Relaxed structures: amorphous Ta74La19Si7 oxide

A learned potential made each cell by melting and quenching, and DFT then relaxed it at 0 K.

A cell of the glass, with its volume free (La6O68Si2Ta22), relaxed in r2SCAN+rVV10:
98
Lattice="10.9438 0 0 0 10.9438 0 0 0 10.9438" pbc="T T T"
O 7.009 5.908 0.03
O 10.404 5.885 0.006
Ta 3.455 8.988 0.107
Ta 7.493 2.126 0.185
O 5.178 7.817 0.207
O 4.095 4.757 0.319
O 9.313 3.67 0.417
O 1.028 3.544 0.515
O 4.166 10.693 0.524
O 8.355 0.042 0.688
O 5.68 2.761 0.769
O 10.436 1.407 1.098
O 9.998 8.898 1.526
Ta 0.095 4.894 1.599
O 2.656 8.525 1.622
Ta 5.486 4.526 1.685
O 7.407 7.74 1.69
Si 5.812 7.741 1.755
Ta 9.727 10.86 2.06
O 2.807 1.419 2.238
O 7.459 1.809 2.22
O 7.34 4.662 2.359
O 5.151 6.382 2.363
O 1.604 5.444 2.468
O 0.646 10.542 2.473
O 9.717 6.256 2.551
O 5.302 8.937 2.67
La 5.137 0.275 2.849
Ta 8.874 8.103 2.802
O 4.607 3.783 3.049
O 10.202 3.945 3.066
O 8.38 9.898 3.172
Ta 1.965 0.334 3.545
O 9.504 1.208 3.714
Si 7.98 1.839 3.745
Ta 8.637 4.944 3.717
La 3.346 7.535 3.81
O 3.215 9.959 3.846
La 2.431 3.65 4.026
O 7.741 6.7 4.156
O 7.962 3.291 4.476
O 6.87 0.986 4.594
O 3.753 1.414 4.627
O 1.091 1.761 4.57
O 9.72 8.141 4.661
O 0.497 10.32 5.063
O 1.48 7.512 5.221
O 3.35 5.365 5.35
Ta 10.534 1.134 5.726
O 7.246 8.894 5.656
O 0.873 4.566 5.824
O 8.993 5.382 5.791
O 4.536 8.028 5.784
Ta 0.291 8.646 5.917
O 8.92 0.23 6.042
Ta 8.337 7.365 5.974
O 10.043 2.874 6.149
Ta 3.846 1.408 6.524
O 5.297 10.736 6.5
Ta 7.147 0.805 6.604
O 2.917 3.072 6.564
O 2.663 10.815 6.628
O 5.574 2.224 6.769
Ta 5.69 8.867 6.85
Ta 2.413 5.012 6.961
O 9.814 7.825 7.092
Ta 10.351 4.462 7.194
O 0.333 0.843 7.444
O 7.896 2.228 7.469
O 7.034 7.178 7.465
La 6.656 4.108 7.572
O 1.031 9.144 7.618
O 3.24 6.483 7.812
O 0.673 5.787 7.89
O 7.355 10.375 7.953
O 8.777 4.969 8.307
Ta 1.787 10.898 8.339
O 3.411 1.11 8.577
O 10.796 3.407 8.734
O 5.223 8.502 8.673
O 2.943 4.201 8.864
O 5.508 5.795 9.032
La 0.162 7.774 9.456
O 9.926 9.809 9.463
Ta 3.684 5.78 9.591
O 8.61 7.072 9.556
Ta 6.691 7.421 9.579
Ta 8.274 10.557 9.677
O 9.074 1.535 9.805
O 2.119 9.664 9.833
O 1.25 1.221 9.892
O 7.33 3.641 9.879
O 6.592 0.95 10.091
Ta 8.617 5.175 10.248
O 2.605 7.147 10.301
O 7.246 9.087 10.264
Ta 10.765 2.347 10.395
La 3.397 2.104 10.78

A cell of the glass, with its volume free (La6O68Si2Ta22), relaxed in r2SCAN+rVV10:
98
Lattice="11.0874 0 0 0 11.0874 0 0 0 11.0874" pbc="T T T"
O 0.678 3.014 0.05
O 8.779 9.421 0.112
O 7.111 3.309 0.492
O 2.337 0.777 0.806
O 5.077 0.932 0.825
O 7.751 0.641 0.933
Ta 3.752 10.596 1.057
O 10.52 1.181 1.192
O 2.138 7.446 1.261
La 6.979 8.124 1.294
La 9.62 3.997 1.441
O 4.61 4.693 1.47
O 7.434 5.821 1.483
O 0.368 9.673 1.62
Ta 1.131 2.149 1.699
O 2.562 3.547 1.719
Ta 0.165 7.556 1.739
Ta 6.488 4.301 1.901
O 10.841 5.786 1.896
O 5.395 9.959 1.993
Ta 6.553 0.462 2.281
O 9.488 8.059 2.608
O 2.925 9.689 2.63
O 4.905 7.279 2.705
O 5.922 2.249 2.842
O 0.094 3.041 2.931
Ta 3.142 7.679 3.02
O 7.553 9.967 3.017
O 7.894 3.889 3.248
Ta 3.592 4.246 3.339
O 2.576 5.8 3.251
O 1.472 0.85 3.353
Ta 0.888 10.06 3.353
O 1.059 8.085 3.513
O 7.975 1.247 3.648
O 5.471 4.509 3.781
O 10.162 10.53 3.819
O 3.042 2.652 4.12
Ta 8.691 8.895 4.139
O 7.398 7.613 4.452
Ta 6.912 2.796 4.604
O 3.555 7.877 4.938
Ta 9.206 0.743 5.096
Ta 1.672 1.742 5.23
La 5.605 6.541 5.251
O 1.687 10.019 5.253
O 5.555 1.675 5.352
O 3.52 4.977 5.415
O 0.152 5.653 5.442
O 10.076 8.289 5.411
O 8.382 10.298 5.636
O 10.987 1.133 5.679
O 1.249 3.433 5.825
O 8.3 2.237 5.872
O 6.699 4.275 5.94
Ta 1.875 5.182 6.296
O 4.248 10.115 6.409
Ta 2.684 9.004 6.499
O 2.86 1.264 6.571
Ta 10.553 6.972 6.581
O 1.609 7.197 6.657
Ta 4.833 0.784 6.965
O 8.775 6.345 7.065
O 6.546 0.019 7.437
Si 6.287 4.085 7.497
O 5.609 5.575 7.745
O 5.503 2.727 7.798
O 6.294 8.4 7.864
O 10.72 5.211 8.044
O 2.074 4.752 8.09
O 3.724 7.804 8.054
O 1.919 9.689 8.061
O 10.881 7.869 8.322
O 8.554 9.485 8.369
Si 6.949 9.826 8.399
O 0.697 2.39 8.55
O 7.543 4.13 8.555
O 4.279 0.696 8.763
Ta 8.905 5.444 8.781
Ta 5.241 7.122 8.89
La 2.039 0.653 9.276
Ta 0.605 4.02 9.35
Ta 9.724 8.694 9.639
O 8.85 1.328 9.797
O 8.539 6.975 9.777
La 2.011 7.697 9.806
La 6.374 1.572 9.935
O 6.542 10.342 9.857
O 10.782 10.347 9.906
O 4.033 5.936 10.034
O 3.419 3.064 10.097
O 9.856 4.395 10.116
O 5.774 7.739 10.516
O 1.558 5.305 10.578
O 3.316 9.63 10.666
O 10.94 7.709 10.926
Ta 9.479 0.217 11.061
Ta 3.243 4.537 11.072

A cell of the glass, with its volume free (La5O69Si2Ta23), relaxed in r2SCAN+rVV10:
99
Lattice="11.003 0 0 0 11.003 0 0 0 11.003" pbc="T T T"
O 3.769 5.619 0.017
Si 2.285 9.552 0.11
O 9.35 0.636 0.227
Ta 5.222 0.938 0.176
O 7.572 9.733 0.438
O 6.734 4.6 0.475
Ta 10.725 7.316 0.585
O 3.508 8.554 0.609
O 10.083 9.127 0.606
O 2.305 3.652 0.788
O 9.1 6.359 0.809
Ta 5.925 8.774 0.837
O 9.79 3.745 0.957
O 6.502 1.749 1.079
O 1.354 6.471 1.137
O 1.915 10.578 1.322
Ta 1.902 1.931 1.429
O 3.786 1.415 1.645
Ta 3.175 6.756 1.596
O 5.179 10.369 1.609
La 5.101 3.758 1.849
O 0.071 1.884 1.951
O 5.061 7.346 2.057
O 7.156 8.271 2.35
O 10.519 7.716 2.571
La 8.884 9.848 2.562
O 3.477 5.359 2.875
O 2.388 7.906 3.005
O 6.557 5.329 3.112
La 3.405 10.139 3.171
O 2.186 2.97 3.309
O 0.797 5.393 3.637
O 6.084 2.861 3.789
Ta 6.374 7.139 3.776
O 6.995 10.903 3.779
O 10.028 0.396 4.01
Ta 0.661 7.304 4
La 10.468 2.849 4.052
O 8.968 4.6 4.289
Ta 2.371 4.499 4.392
O 4.887 7.918 4.578
O 0.736 9.192 4.605
Ta 7.24 4.211 4.68
O 7.901 8.046 4.69
O 1.726 0.626 4.75
Ta 6.475 1.215 4.869
O 4.481 1.054 5.027
O 8.118 2.289 5.12
O 2.194 6.622 5.313
O 10.295 7.116 5.321
O 3.958 4.413 5.485
O 6.522 5.865 5.461
O 3.332 9.692 5.48
Ta 0.01 10.763 5.455
O 1.163 3.764 5.712
Si 9.049 8.028 5.84
Ta 3.431 7.844 6.029
O 9.571 9.561 6.103
Ta 3.051 0.556 6.225
O 10.635 1.656 6.356
O 6.566 3.59 6.529
O 6.661 0.588 6.683
O 4.546 6.712 6.928
Ta 5.18 4.907 6.968
O 1.342 10.56 7.055
O 2.373 2.015 7.247
O 8.581 7.182 7.17
Ta 0.738 2.999 7.531
O 10.515 4.644 7.506
O 4.234 10.916 7.604
O 2.713 8.347 7.694
La 8.313 2.089 7.758
O 0.207 7.813 7.92
O 6.345 8.802 7.91
O 6.327 5.699 8.294
Ta 10.129 6.302 8.29
O 4.156 4.203 8.358
Ta 5.937 10.69 8.369
Ta 1.28 9.328 8.545
O 10.588 2.161 8.841
Ta 7.115 7.31 8.769
O 7.984 10.865 8.771
O 1.62 3.925 9.009
O 10.653 10.246 9.098
O 5.993 1.338 9.344
O 8.495 5.702 9.252
O 8.788 8.172 9.475
O 2.536 10.321 9.713
O 8.639 3.063 9.913
Ta 3.204 4.079 10.045
O 10.912 6.158 9.969
Ta 9.063 9.984 10.071
O 5.379 10.102 10.185
O 6.215 7.522 10.402
O 1.183 8.471 10.488
O 4.33 2.68 10.583
O 1.14 1.7 10.706
Ta 10.26 2.196 10.874
Ta 8.441 4.739 10.953

A cell of the glass, with its volume free (La6O68Si2Ta22), relaxed in r2SCAN+rVV10:
98
Lattice="11.1342 0 0 0 11.1342 0 0 0 11.1342" pbc="T T T"
Ta 9.421 8.332 0.243
O 9.824 0.703 0.332
O 10.851 7.199 0.345
O 3.201 7.82 0.434
O 4.715 1.027 0.485
O 2.87 3.17 0.542
O 10.785 4.176 0.551
Ta 4.389 4.325 0.625
O 2.575 10.417 0.883
Ta 2.667 1.253 1.004
O 7.026 1.21 1.216
O 5.453 5.911 1.21
O 7.987 7.641 1.297
O 8.288 4.191 1.414
O 3.007 5.506 1.481
O 0.92 1.168 1.672
O 9.593 9.67 1.651
O 5.283 3.412 2.014
Ta 10.36 0.29 2.134
O 5.291 8.349 2.057
Ta 3.889 7.146 2.22
Ta 10.047 3.953 2.252
Ta 5.556 1.365 2.457
O 9.804 2.175 2.524
O 3.588 1.427 2.65
La 7.428 9.309 3.046
La 6.775 4.938 3.088
O 2.522 7.92 3.248
O 5.731 10.842 3.176
O 0.321 10.26 3.307
O 0.562 4.036 3.376
O 8.946 0.189 3.554
O 9.249 5.074 3.67
O 4.494 6.042 3.737
O 7.528 7.008 3.92
O 10.952 7.383 3.925
O 6.559 2.222 3.995
Ta 1.115 8.838 4.214
O 1.661 1.515 4.518
Ta 9.249 6.772 4.648
O 2.662 10.168 4.752
Ta 0.975 3.223 4.994
O 2.803 3.97 5.098
O 8.979 8.684 5.051
O 10.333 2.356 5.212
Ta 8.975 1.06 5.255
O 5.631 4.256 5.385
Ta 3.985 5.45 5.454
Ta 2.785 0.559 5.722
O 4.528 1.288 5.697
O 7.429 10.792 5.695
Ta 6.019 2.472 5.881
O 0.816 8.864 6.011
O 2.453 6.423 6.06
O 9.94 10.954 6.241
O 7.826 2.198 6.343
O 8.869 6.015 6.32
O 5.158 6.779 6.295
O 0.472 4.53 6.399
O 4.949 9.498 6.73
Ta 8.498 9.619 6.692
O 1.672 1.966 6.949
Si 5.568 8.046 7.143
O 7.191 8.147 7.208
O 3.72 4.788 7.503
Ta 1.775 5.282 7.523
O 2.796 10.822 7.489
O 5.655 3.009 7.738
O 9.693 8.13 7.66
Ta 8.59 6.63 8.173
La 0.674 9.05 8.242
O 8.445 10.515 8.377
Ta 4.262 10.052 8.479
O 0.114 0.214 8.567
O 6.748 5.701 8.612
O 1.264 6.636 8.66
O 4.996 8.106 8.681
Ta 1.045 1.975 8.763
Ta 5.264 4.544 8.766
O 5.431 0.302 8.871
O 1.457 3.916 8.946
O 9.543 5.309 8.984
O 10.302 2.272 9.306
O 2.648 9.364 9.536
Ta 9.581 0.324 9.617
O 7.805 1.365 9.846
O 8.31 7.601 9.864
O 3.943 5.288 10.01
O 2.159 1.321 10.063
O 10.189 9.643 10.12
La 8.591 3.608 10.34
O 5.815 3.68 10.397
O 4.771 9.78 10.599
Ta 6.362 0.359 10.706
La 1.343 5.588 10.909
La 6.15 7.719 10.899
Si 3.243 9.352 11.059
O 7.307 9.947 11.055

A cell of the glass, with its volume free (La6O68Si2Ta22), relaxed in r2SCAN+rVV10:
98
Lattice="11.3537 0 0 0 11.3537 0 0 0 11.3537" pbc="T T T"
O 10.303 4.28 0.026
O 3.639 1.221 0.103
O 2.394 6.226 0.132
Ta 0.791 5.229 0.241
O 7.158 8.405 0.164
O 6.406 0.792 0.457
O 9.963 1.045 0.521
O 9.915 9.512 0.705
Ta 8.186 1.427 0.992
O 11.094 6.553 0.974
Ta 3.091 7.759 1.139
O 1.375 8.58 1.115
O 8.026 3.162 1.353
O 5.202 6.978 1.375
La 8.572 5.468 1.477
O 1.505 4.279 1.742
Ta 11.018 8.33 2.041
La 7.654 9.398 2.122
O 3.727 9.246 2.219
O 9.238 7.662 2.323
O 8.133 0.486 2.561
O 3.087 6.45 2.743
O 4.422 4.412 2.876
O 10.831 9.976 3.046
O 6.69 5.129 3.05
Ta 5.117 6.44 3.246
Ta 2.512 4.415 3.338
O 9.977 4.939 3.326
O 2.062 2.5 3.544
O 0.383 7.456 3.56
O 3.312 0.113 3.713
O 6.879 7.609 3.728
O 5.997 10.417 3.66
Ta 4.295 9.807 3.944
O 5.257 1.949 4.118
Ta 5.833 3.813 4.333
O 4.485 7.947 4.322
O 1.248 5.13 4.511
Ta 10.83 6.026 4.463
O 8.652 9.739 4.522
Si 10.2 10.363 4.482
O 7.6 3.186 4.586
O 10.008 0.595 4.747
Ta 3.353 1.703 4.71
La 7.514 0.786 4.848
O 5.243 5.58 5.032
O 3.529 3.679 5.12
O 9.458 7.198 5.153
Ta 7.724 8.004 5.345
O 11.107 9.694 5.635
O 1.99 0.978 5.95
O 3.868 10.087 5.92
La 11.28 2.223 6
O 10.564 5.011 6.167
O 6.6 9.361 6.232
O 5.909 3.534 6.416
O 7.234 6.687 6.542
O 4.332 1.325 6.636
O 9.121 2.205 6.793
La 8.175 4.505 6.762
La 3.99 5.37 7.063
O 1.757 5.862 7.116
O 4.189 7.639 7.197
Ta 2.867 11.096 7.279
O 7.066 0.936 7.419
O 9.062 10.174 7.412
Ta 5.247 9.034 7.545
Ta 10.893 9.535 7.547
O 10.901 7.591 7.604
O 1.484 9.943 7.594
O 10.853 0.469 7.758
Ta 5.571 2.16 7.794
Ta 0.102 5.762 7.804
O 0.281 3.51 8.013
Ta 8.979 0.705 8.099
O 4.244 10.4 8.425
O 2.419 1.102 8.711
O 4.442 3.56 8.682
O 9.573 4.969 8.667
O 6.995 3.611 8.781
O 6.176 8.368 9.039
O 9.342 2.185 9.445
O 5.405 1.28 9.496
O 4.899 6 9.463
O 10.957 9.58 9.469
Ta 10.518 3.603 9.587
O 0.54 5.508 9.664
O 8.76 11.172 9.885
Ta 5.791 4.404 9.97
Ta 2.032 1.449 10.462
O 1.076 3.055 10.569
Ta 5.806 7.46 10.708
Ta 10.374 10.765 10.818
O 0.877 0.119 10.935
O 6.868 5.686 10.963
O 4.106 8.333 10.964
Si 5.194 1.56 11.068
O 5.323 3.176 11.343

A cell of the glass, with its volume free (La5O71Si3Ta23), relaxed in r2SCAN+rVV10:
102
Lattice="11.1239 0 0 0 11.1239 0 0 0 11.1239" pbc="T T T"
Ta 2.809 2.841 0.007
O 10.693 7.835 0.214
Ta 4.179 10.646 0.259
O 5.957 0.361 0.436
O 7.92 2.422 0.449
Ta 0.778 9.385 0.383
O 3.243 6.527 0.608
O 3.205 1.032 0.725
La 0.992 5.93 0.817
O 4.477 3.292 0.872
O 0.057 10.868 1.129
Si 7.009 1.329 1.204
O 7.55 9.158 1.2
La 10.283 1.814 1.47
O 10.051 4.266 1.583
O 2.102 4.004 1.843
O 4.089 9.617 1.846
O 8.24 0.439 1.909
O 5.45 7.173 1.859
O 1.589 8.371 1.877
Si 5.284 3.319 2.271
O 6.377 4.536 2.253
O 6.15 1.969 2.428
Si 7.919 10.063 2.477
O 8.364 6.137 2.585
Ta 6.403 6.293 3.124
O 9.24 9.366 3.125
Ta 2.878 9.011 3.22
Ta 9.754 4.797 3.366
O 10.723 6.677 3.393
O 4.25 3.511 3.493
O 6.718 10.304 3.511
Ta 2.361 3.77 3.691
O 1.661 10.331 3.736
O 8.932 3.165 3.938
O 1.965 2 3.962
Ta 9.123 7.648 3.952
O 10.546 1.094 4.118
O 0.345 4.25 4.051
O 7.223 7.755 4.068
O 2.958 7.534 4.354
O 4.198 9.863 4.436
O 5.306 5.932 4.603
Ta 1.138 0.546 5.014
O 8.992 5.728 5.034
O 2.638 5.071 5.069
O 5.991 1.221 5.228
Ta 5.763 10.469 5.175
Ta 9.69 2.249 5.501
O 9.539 8.188 5.709
Ta 3.923 6.47 5.865
La 0.412 6.144 5.979
O 2.693 0.732 6.145
O 7.212 9.587 6.06
O 0.476 10.255 6.145
O 6.953 3.886 6.284
O 0.236 1.835 6.355
O 8.368 1.395 6.523
O 9.814 3.834 6.57
O 4.82 8.018 6.685
Ta 6.336 2.22 6.809
O 2.366 6.982 6.973
O 4.93 10.668 7.036
Ta 8.337 5.151 7.098
O 7.488 6.878 7.073
Ta 8.329 8.61 7.197
O 4.539 2.261 7.309
O 4.191 5.321 7.379
O 0.127 8.054 7.629
O 1.395 4.736 7.67
O 9.322 10.28 7.685
O 9.903 6.095 7.793
Ta 3.43 0.76 7.92
O 2.798 9.492 7.864
Ta 0.954 9.78 7.904
Ta 4.72 9.006 8.34
O 1.476 0.52 8.415
O 6.847 1.456 8.497
O 6.68 9.11 8.491
La 0.564 2.809 8.649
Ta 2.702 5.767 8.574
Ta 8.535 0.575 8.693
O 7.913 4.443 8.725
O 4.1 7.31 9.183
O 8.834 8.177 9.182
O 9.762 1.755 9.315
O 3.089 2.12 9.37
Ta 10.591 7.221 9.363
O 4.335 10.819 9.361
O 1.398 6.878 9.597
O 0.121 9.503 9.635
O 2.51 4.51 10.083
O 8.25 10.639 10.192
O 10.263 5.567 10.255
Ta 7.364 8.857 10.45
O 5.496 5.218 10.561
O 5.356 8.92 10.566
O 7.177 7.05 10.831
O 2.522 9.71 10.855
La 7.945 4.768 10.989
O 0.914 2.534 11.111
Ta 4.898 6.839 11.051
